Relaxed crystal structures

LaFeSi3 (I4mm), relaxed in r2SCAN:
{"group": "I4mm", "cell": {"a": 4.169, "c": 9.75}, "sites": [["La", "2a", 0, 0, 0], ["Fe", "2a", 0, 0, 0.3413], ["Si", "2a", 0, 0, 0.5723], ["Si", "4b", 0, 0.5, 0.2443]]}

LuRuSi3 (I4mm), relaxed in r2SCAN:
{"group": "I4mm", "cell": {"a": 4.082, "c": 9.891}, "sites": [["Lu", "2a", 0, 0, 0], ["Ru", "2a", 0, 0, 0.3421], ["Si", "2a", 0, 0, 0.5739], ["Si", "4b", 0, 0.5, 0.2315]]}

YbRuSi3 (I4mm), relaxed in r2SCAN:
{"group": "I4mm", "cell": {"a": 4.086, "c": 10.03}, "sites": [["Yb", "2a", 0, 0, 0], ["Ru", "2a", 0, 0, 0.3418], ["Si", "2a", 0, 0, 0.5752], ["Si", "4b", 0, 0.5, 0.2304]]}

CaRuSi3 (I4mm), relaxed in r2SCAN:
{"group": "I4mm", "cell": {"a": 4.114, "c": 10.133}, "sites": [["Ca", "2a", 0, 0, 0], ["Ru", "2a", 0, 0, 0.3487], ["Si", "2a", 0, 0, 0.5845], ["Si", "4b", 0, 0.5, 0.2368]]}

LuOsSi3 (I4mm), relaxed in r2SCAN:
{"group": "I4mm", "cell": {"a": 4.12, "c": 9.879}, "sites": [["Lu", "2a", 0, 0, 0], ["Os", "2a", 0, 0, 0.3439], ["Si", "2a", 0, 0, 0.5766], ["Si", "4b", 0, 0.5, 0.2326]]}

LuRuSi3 (Cmmm), relaxed in r2SCAN:
{"group": "Cmmm", "cell": {"a": 4.009, "b": 21.577, "c": 3.997}, "sites": [["Lu", "4j", 0, 0.3265, 0.5], ["Ru", "4i", 0, 0.1096, 0], ["Si", "4i", 0, 0.2181, 0], ["Si", "4i", 0, 0.4453, 0], ["Si", "4j", 0, 0.0542, 0.5]]}

LaRuSi3 (Cmmm), relaxed in r2SCAN:
{"group": "Cmmm", "cell": {"a": 4.167, "b": 21.728, "c": 4.288}, "sites": [["La", "4j", 0, 0.3304, 0.5], ["Ru", "4i", 0, 0.1056, 0], ["Si", "4i", 0, 0.2162, 0], ["Si", "4i", 0, 0.4451, 0], ["Si", "4j", 0, 0.0545, 0.5]]}

YRuSi3 (Cmmm), relaxed in r2SCAN:
{"group": "Cmmm", "cell": {"a": 4.055, "b": 21.589, "c": 4.093}, "sites": [["Y", "4j", 0, 0.328, 0.5], ["Ru", "4i", 0, 0.1081, 0], ["Si", "4i", 0, 0.2169, 0], ["Si", "4i", 0, 0.4451, 0], ["Si", "4j", 0, 0.0546, 0.5]]}

ScFeSi3 (I4mm), relaxed in r2SCAN:
{"group": "I4mm", "cell": {"a": 3.908, "c": 9.603}, "sites": [["Sc", "2a", 0, 0, 0], ["Fe", "2a", 0, 0, 0.3393], ["Si", "2a", 0, 0, 0.5628], ["Si", "4b", 0, 0.5, 0.2381]]}

LuRuSi3 (P2/m), relaxed in r2SCAN:
{"group": "P2/m", "cell": {"a": 7.543, "b": 4.069, "c": 11.174, "beta": 99.67}, "sites": [["Lu", "2n", 0.338, 0.5, 0.3529], ["Lu", "2n", 0.8346, 0.5, 0.338], ["Ru", "2m", 0.0902, 0, 0.222], ["Ru", "2m", 0.5206, 0, 0.2203], ["Si", "2m", 0.2678, 0, 0.0757], ["Si", "2m", 0.7837, 0, 0.132], ["Si", "2n", 0.0176, 0.5, 0.1097], ["Si", "2n", 0.5357, 0.5, 0.1093], ["Si", "2m", 0.1094, 0, 0.4372], ["Si", "2m", 0.6086, 0, 0.4336]]}

LuRuSi3 (Cmmm), relaxed in r2SCAN:
{"group": "Cmmm", "cell": {"a": 3.915, "b": 21.108, "c": 4.028}, "sites": [["Lu", "4j", 0, 0.3262, 0.5], ["Ru", "2a", 0, 0, 0], ["Ru", "2c", 0.5, 0, 0.5], ["Si", "4i", 0, 0.2166, 0], ["Si", "4i", 0, 0.4283, 0], ["Si", "4j", 0, 0.0712, 0.5]]}
